Relaxed surfaces of TbCu4Ag (F-43m)

Miller indices refer to the conventional cell with roughly a = 7.1 Å. A slab's termination, or an adsorbate's site, needn't be the most stable one. Unless it was free, the lattice is the bulk crystal's, which may come from another functional.

A (111) slab (3 Ag, 12 Cu and 3 Tb atoms), relaxed in r2SCAN with the first 9 atoms held:
18
Lattice="5.0084 0 0 -2.5042 4.3374 0 0 0 26.1098" pbc="T T F"
Cu 0 1.428 6.542
Cu -1.267 3.623 6.542
Cu 1.267 3.623 6.542
Ag 2.504 1.446 7.754
Cu 0 2.892 8.491
Tb 0 0 9.018
Cu 2.504 0.014 10.529
Cu 1.264 2.162 10.529
Cu 3.745 2.162 10.529
Ag 0 0 12.055
Cu 2.504 1.446 12.541
Tb 0 2.892 13.064
Cu 1.249 0.721 14.608
Cu 3.759 0.721 14.608
Cu 2.504 2.895 14.608
Ag 0 2.892 16.099
Cu 0 0 16.577
Tb 2.504 1.446 17.101

A (111) slab with H added as an adsorbate (9 Ag, 36 Cu, 1 H and 9 Tb atoms), relaxed in r2SCAN with the first 27 atoms held:
55
Lattice="0 8.6749 0 -7.5127 4.3374 0 0 0 26.1098" pbc="T T F"
Cu 0 1.428 6.542
Cu -6.276 3.623 6.542
Cu -3.741 3.623 6.542
Cu -1.267 3.623 6.542
Cu -2.504 5.766 6.542
Cu -6.245 7.961 6.542
Cu -3.772 7.961 6.542
Cu -1.237 7.961 6.542
Cu -5.008 10.103 6.542
Ag -2.504 1.446 7.754
Ag -5.008 5.783 7.754
Ag 0 5.783 7.754
Cu -5.008 2.892 8.491
Cu 0 2.892 8.491
Cu -2.504 7.229 8.491
Tb 0 0 9.018
Tb -2.504 4.337 9.018
Tb -5.008 8.675 9.018
Cu -3.745 2.162 10.529
Cu -1.264 2.162 10.529
Cu -5.008 4.351 10.529
Cu 0 4.351 10.529
Cu -6.249 6.499 10.529
Cu -3.768 6.499 10.529
Cu -1.24 6.499 10.529
Cu -2.504 8.688 10.529
Cu -6.272 10.837 10.529
Ag 0.001 -0.001 12.051
Ag -2.504 4.338 12.051
Ag -5.001 8.679 12.058
Cu -5.005 5.788 12.54
Cu -7.507 10.121 12.54
Cu -2.514 10.115 12.549
Tb -7.504 7.234 13.048
Tb -2.505 7.229 13.063
Tb -5.008 11.565 13.063
Cu -2.518 2.897 14.602
Cu -6.264 5.063 14.612
Cu -3.761 5.068 14.616
Cu -1.251 5.056 14.612
Cu -5.01 7.243 14.604
Cu -6.249 9.389 14.604
Cu -3.765 9.393 14.647
Cu -1.253 9.383 14.602
Cu -7.509 11.558 14.616
Ag -0.058 2.857 16.015
Ag -5.002 2.928 16.097
Ag -2.47 7.216 16.098
Cu -2.515 4.351 16.581
Cu -4.993 8.683 16.612
Cu -7.506 12.996 16.581
Tb -2.498 1.449 17.096
Tb -5.034 5.855 17.103
Tb -7.461 10.06 17.104
H -5.683 8.305 17.984

A (111) slab with H added as an adsorbate (9 Ag, 36 Cu, 1 H and 9 Tb atoms), relaxed in r2SCAN with the first 27 atoms held:
55
Lattice="0 8.6749 0 -7.5127 4.3374 0 0 0 26.1098" pbc="T T F"
Cu 0 1.428 6.542
Cu -6.276 3.623 6.542
Cu -3.741 3.623 6.542
Cu -1.267 3.623 6.542
Cu -2.504 5.766 6.542
Cu -6.245 7.961 6.542
Cu -3.772 7.961 6.542
Cu -1.237 7.961 6.542
Cu -5.008 10.103 6.542
Ag -2.504 1.446 7.754
Ag -5.008 5.783 7.754
Ag 0 5.783 7.754
Cu -5.008 2.892 8.491
Cu 0 2.892 8.491
Cu -2.504 7.229 8.491
Tb 0 0 9.018
Tb -2.504 4.337 9.018
Tb -5.008 8.675 9.018
Cu -3.745 2.162 10.529
Cu -1.264 2.162 10.529
Cu -5.008 4.351 10.529
Cu 0 4.351 10.529
Cu -6.249 6.499 10.529
Cu -3.768 6.499 10.529
Cu -1.24 6.499 10.529
Cu -2.504 8.688 10.529
Cu -6.272 10.837 10.529
Ag -2.505 4.338 12.05
Ag -5.009 8.674 12.05
Ag -0.004 8.673 12.058
Cu -5.012 5.781 12.541
Cu -0.002 5.793 12.545
Cu -2.497 10.114 12.545
Tb -5.015 2.896 13.056
Tb 0 2.884 13.056
Tb -2.503 7.23 13.061
Cu -1.24 0.718 14.631
Cu -2.498 2.894 14.604
Cu -6.271 5.054 14.605
Cu -3.76 5.06 14.613
Cu -1.257 5.068 14.606
Cu -5.011 7.226 14.613
Cu -6.256 9.403 14.604
Cu -3.752 9.39 14.606
Cu -7.511 11.579 14.631
Ag -0.007 2.943 16.047
Ag -4.968 11.535 16.047
Ag -2.53 7.214 16.094
Cu -7.509 4.34 16.608
Cu -2.506 4.344 16.578
Cu -5.003 8.67 16.578
Tb -2.48 1.44 17.095
Tb -5.071 5.747 17.107
Tb -7.506 10.145 17.095
H -7.075 4.59 18.089

A (111) slab with S added as an adsorbate (9 Ag, 36 Cu, 1 S and 9 Tb atoms), relaxed in r2SCAN with the first 27 atoms held:
55
Lattice="0 8.6749 0 -7.5127 4.3374 0 0 0 26.1098" pbc="T T F"
Cu 0 1.428 6.542
Cu -6.276 3.623 6.542
Cu -3.741 3.623 6.542
Cu -1.267 3.623 6.542
Cu -2.504 5.766 6.542
Cu -6.245 7.961 6.542
Cu -3.772 7.961 6.542
Cu -1.237 7.961 6.542
Cu -5.008 10.103 6.542
Ag -2.504 1.446 7.754
Ag -5.008 5.783 7.754
Ag 0 5.783 7.754
Cu -5.008 2.892 8.491
Cu 0 2.892 8.491
Cu -2.504 7.229 8.491
Tb 0 0 9.018
Tb -2.504 4.337 9.018
Tb -5.008 8.675 9.018
Cu -3.745 2.162 10.529
Cu -1.264 2.162 10.529
Cu -5.008 4.351 10.529
Cu 0 4.351 10.529
Cu -6.249 6.499 10.529
Cu -3.768 6.499 10.529
Cu -1.24 6.499 10.529
Cu -2.504 8.688 10.529
Cu -6.272 10.837 10.529
Ag -7.507 4.337 12.051
Ag -2.502 4.343 12.051
Ag -5.002 8.678 12.056
Cu -5.013 5.787 12.537
Cu 0.001 5.777 12.537
Cu -2.511 10.117 12.545
Tb -7.508 7.232 13.045
Tb -5.003 2.89 13.065
Tb -2.503 7.234 13.065
Cu -2.507 2.897 14.606
Cu -6.262 5.073 14.625
Cu -3.765 5.069 14.596
Cu -1.242 5.053 14.625
Cu -5.005 7.238 14.615
Cu -6.251 9.396 14.615
Cu -3.755 9.399 14.633
Cu -1.249 9.393 14.606
Cu -7.509 11.555 14.596
Ag -0.04 2.868 16.025
Ag -5.014 2.905 16.099
Ag -2.496 7.217 16.099
Cu -2.549 4.357 16.558
Cu -0.006 8.626 16.558
Cu -4.92 8.726 16.608
Tb -2.478 1.461 17.102
Tb -5.053 5.817 17.182
Tb -7.506 10.065 17.182
S -6.181 7.998 18.347

A (111) slab with S added as an adsorbate (9 Ag, 36 Cu, 1 S and 9 Tb atoms), relaxed in r2SCAN with the first 27 atoms held:
55
Lattice="0 8.6749 0 -7.5127 4.3374 0 0 0 26.1098" pbc="T T F"
Cu 0 1.428 6.542
Cu -6.276 3.623 6.542
Cu -3.741 3.623 6.542
Cu -1.267 3.623 6.542
Cu -2.504 5.766 6.542
Cu -6.245 7.961 6.542
Cu -3.772 7.961 6.542
Cu -1.237 7.961 6.542
Cu -5.008 10.103 6.542
Ag -2.504 1.446 7.754
Ag -5.008 5.783 7.754
Ag 0 5.783 7.754
Cu -5.008 2.892 8.491
Cu 0 2.892 8.491
Cu -2.504 7.229 8.491
Tb 0 0 9.018
Tb -2.504 4.337 9.018
Tb -5.008 8.675 9.018
Cu -3.745 2.162 10.529
Cu -1.264 2.162 10.529
Cu -5.008 4.351 10.529
Cu 0 4.351 10.529
Cu -6.249 6.499 10.529
Cu -3.768 6.499 10.529
Cu -1.24 6.499 10.529
Cu -2.504 8.688 10.529
Cu -6.272 10.837 10.529
Ag 0 0 12.045
Ag -2.505 4.337 12.048
Ag -5.009 8.676 12.048
Cu -2.514 1.451 12.537
Cu -5 5.789 12.537
Cu 0 5.773 12.537
Tb -5.002 2.888 13.063
Tb -0.001 2.9 13.062
Tb -2.512 7.225 13.061
Cu -1.263 0.729 14.542
Cu -6.252 5.067 14.541
Cu -0.002 7.219 14.542
Cu -2.477 2.885 14.65
Cu -1.26 5.089 14.648
Cu -5.038 7.222 14.649
Cu -6.254 9.427 14.65
Cu -3.778 5.04 14.65
Cu -3.736 9.378 14.65
Ag -4.889 2.823 16.069
Ag -0.002 3.028 16.066
Ag -2.624 7.162 16.064
Cu -7.51 4.34 16.372
Cu -2.504 4.339 16.612
Cu -5.011 8.674 16.612
Tb -2.303 1.329 17.219
Tb -5.211 5.669 17.217
Tb -0.003 6.017 17.217
S -0.007 8.673 18.559
